Relaxed structures from a DFT study of the gas-phase reaction CH3CH2SH + cyclo[OSiH2OSiH2OSiH2] → CH3CH2SSiH2OSiH2OSiH2OH; second reactant: a molecular model of a siloxane ring of three Si, surface modeled: silica

They can include metastable forms and fragments. Learned potentials proposed many of the starting structures.

A free molecule (2 C, 12 H, 3 O, 1 S and 3 Si atoms, singlet), relaxed in ωB97X-D3(BJ):
21
pbc="F F F"
C -0.32 2.001 -0.841
H -0.746 2.34 0.115
H 0.553 1.369 -0.62
H 0.03 2.89 -1.39
C -1.356 1.246 -1.663
H -0.943 0.916 -2.629
H -2.222 1.885 -1.889
S -2.043 -0.211 -0.805
Si -0.62 -1.68 -1.373
H -0.551 -1.707 -2.852
H -1.127 -2.952 -0.808
O 0.888 -1.357 -0.841
Si 1.883 -1.505 0.452
H 3.27 -1.52 -0.056
H 1.542 -2.758 1.17
O 1.726 -0.221 1.443
Si 0.61 0.279 2.544
H 0.558 1.758 2.442
H 1.023 -0.156 3.895
O -0.845 -0.414 2.267
H -1.309 -0.201 1.44
